Relaxed structures: Si0.09375Ge0.90625/Hg0.3125Zn0.6875S on Ge(110)

Each layer is strained to the substrate's lattice, and an alloy is one quasirandom cell.

A superlattice of the two layers (Ge58Hg10S32Si6Zn22), relaxed in r2SCAN:
128
Lattice="7.9903 0 0 0 11.3 0 0 0 31.2527" pbc="T T T"
Ge 5.977 4.302 0.896
Ge 1.93 10.008 0.901
Ge 6.049 9.954 0.921
Ge 4.013 0.026 1.009
Si 7.959 0.116 1.044
Ge 7.92 5.797 1.012
Ge 1.985 4.496 1.136
Ge 4.044 5.793 1.069
Ge 4.004 1.619 2.897
Si 7.977 1.587 2.919
Ge 1.959 2.984 3.039
Ge 6.028 3.015 2.971
Ge 3.999 7.325 2.974
Ge 7.979 7.299 2.96
Ge 1.984 8.718 2.968
Ge 5.999 8.722 3.016
Ge 0.007 0.242 4.921
Ge 3.983 0.222 4.92
Ge 0.007 5.832 4.93
Ge 3.983 5.833 4.932
Ge 1.989 4.394 5.036
Ge 5.996 4.429 4.963
Ge 1.989 10.103 4.97
Ge 5.996 10.131 4.998
Ge 0.029 1.633 6.947
Ge 3.965 1.653 6.911
Ge 0 7.264 6.917
Ge 3.995 7.271 6.927
Si 1.993 3.029 6.997
Ge 5.996 3.029 6.959
Ge 1.989 8.687 6.96
Ge 6.001 8.688 6.97
Si 0.004 0.233 8.904
Ge 3.994 0.205 8.878
Ge 1.996 4.422 8.95
Ge 3.994 5.848 8.918
Ge 0.004 5.852 8.913
Ge 1.965 10.131 8.939
Ge 5.997 4.439 8.952
Ge 6.028 10.132 8.953
Si 0.003 1.585 10.829
Ge 3.997 1.602 10.868
Ge 1.968 2.982 10.941
Ge 6.026 2.983 10.928
Ge 0.008 7.287 10.89
Ge 3.993 7.299 10.88
Ge 1.995 8.707 10.929
Ge 6.001 8.707 10.959
Ge 0.01 0.227 12.8
Ge 3.991 0.2 12.858
Ge 1.994 4.449 12.922
Ge 6.001 4.499 12.869
Ge 0.015 5.884 12.875
Ge 3.985 5.877 12.852
Ge 1.992 10.085 12.957
Ge 6.004 10.101 12.998
Ge 0.041 1.681 14.748
Ge 3.96 1.674 14.789
Ge 5.993 3.014 14.81
Si 2.002 3.042 14.875
Ge 1.996 8.506 14.863
Ge 5.997 8.498 14.898
Ge 0.005 7.088 14.983
Ge 3.993 7.09 14.96
Hg 7.931 0.035 16.598
Hg 4.045 0.072 16.68
S 2.005 4.11 16.828
Zn 4.036 5.525 16.796
Zn 7.948 5.532 16.827
S 1.999 9.691 16.83
S 5.986 4.096 16.887
S 5.987 9.582 16.96
S 0.001 1.472 18.828
Zn 2.019 2.652 18.816
S 4.134 6.685 18.814
S 7.845 6.729 18.839
Hg 2.01 8.07 18.79
Zn 5.964 8.127 18.792
Zn 5.973 2.659 18.863
S 3.998 1.361 18.979
S 2 4.231 20.544
S 5.988 4.094 20.737
S 5.853 9.526 20.679
Hg 7.95 10.983 20.654
Zn 4.035 11.07 20.71
Zn 4.029 5.409 20.753
Zn 7.954 5.411 20.754
S 2.138 9.668 20.804
S 4.154 1.23 22.54
S 7.853 1.346 22.623
Hg 2.038 2.632 22.557
Zn 5.976 2.695 22.607
S 0.003 6.837 22.622
S 3.99 6.803 22.639
Zn 5.971 8.129 22.586
Zn 2.021 8.15 22.595
S 1.981 9.569 24.433
S 5.978 4.059 24.518
Zn 4.023 5.399 24.531
Zn 7.956 5.415 24.521
S 5.987 9.428 24.527
S 2.001 4.184 24.612
Hg 4.021 11.079 24.633
Hg 7.93 11.088 24.625
Zn 5.967 8.128 26.434
S 0.003 1.497 26.532
Zn 5.975 2.735 26.471
Zn 2.016 2.754 26.474
S 4.146 6.688 26.483
S 7.833 6.722 26.476
Hg 2.005 8.035 26.455
S 3.994 1.396 26.607
S 2.001 4.219 28.273
S 5.854 9.582 28.263
Zn 4.032 11.088 28.339
S 5.992 4.067 28.406
Zn 4.024 5.401 28.428
Zn 7.962 5.397 28.397
S 2.147 9.704 28.403
Hg 7.963 11 28.379
S 4.127 1.196 30.231
S 7.989 6.977 30.22
Zn 5.963 2.715 30.336
S 3.994 6.959 30.278
Zn 5.981 8.401 30.308
S 7.895 1.303 30.445
Zn 2.011 8.397 30.354
Hg 2.113 2.873 30.525
